Relaxed point defects in NbAlPt (F-43m)

Each is one defect in a periodic cell, named by the atoms that it adds and removes. Nearby atoms may have rearranged, and its site needn't be the most stable one. Unless it was free, the lattice is the bulk crystal's, which may come from another functional.

One Al vacancy (Al19Nb20Pt20, net moment 1 μB), relaxed in r2SCAN:
59
Lattice="-3.0223 6.0445 9.0668 9.0668 6.0445 3.0223 3.0223 6.0445 -9.0668" pbc="T T T"
Nb 3.03 6.053 -9.057
Pt 4.52 7.531 -7.57
Al 3.019 6.041 -6.034
Pt 1.516 7.559 -4.533
Pt 10.575 10.577 -4.533
Nb 6.045 9.068 -3.063
Nb 3.023 6.043 -3.023
Al 6.033 6.044 -3.018
Al 3.023 9.059 -3.02
Al 9.069 9.074 -3.023
Al 6.055 12.093 -3.019
Nb 9.066 12.09 -3.023
Pt 1.511 4.53 -1.506
Pt 4.533 7.557 -1.514
Pt 1.514 10.578 -1.512
Pt 7.556 10.575 -1.516
Nb 3.022 3.023 0.041
Nb 0.001 6.046 0.001
Al 3.012 6.048 -0.003
Nb 6.035 6.036 0.008
Nb 3.021 9.068 0
Al 6.046 9.064 -0.021
Nb 9.067 9.065 0
Al 3.034 12.088 -0.004
Nb 6.044 12.088 0.001
Al 9.067 12.089 0
Nb 9.067 15.113 0
Pt 4.548 4.558 1.498
Pt 1.51 7.558 1.51
Pt 7.557 7.555 1.514
Pt 4.535 10.576 1.51
Pt 7.551 13.603 1.511
Nb 0.041 3.021 3.022
Al -0.004 6.045 3.011
Nb 3.022 6.031 3.022
Al 6.048 6.045 3.034
Nb 0 9.066 3.024
Al 3.022 9.067 3.022
Nb 6.044 9.066 3.021
Al 9.064 9.074 3.023
Nb 3.022 12.103 3.022
Al 6.048 12.086 3.012
Nb 6.004 15.11 3.022
Al 9.046 15.114 3.021
Pt 1.496 4.558 4.547
Pt 4.535 7.558 4.535
Pt 1.51 10.576 4.535
Pt 7.559 10.577 4.533
Pt 4.547 13.576 4.548
Nb 0.01 6.036 6.036
Nb 3.024 9.068 6.044
Al 6.066 9.07 6.046
Nb 6.036 12.097 6.035
Al -0.001 9.064 6.066
Pt 1.512 7.557 7.559
Pt 4.531 10.578 7.557
Pt 7.555 13.6 7.553
Al 3.022 9.059 9.064
Al 6.045 12.089 9.067
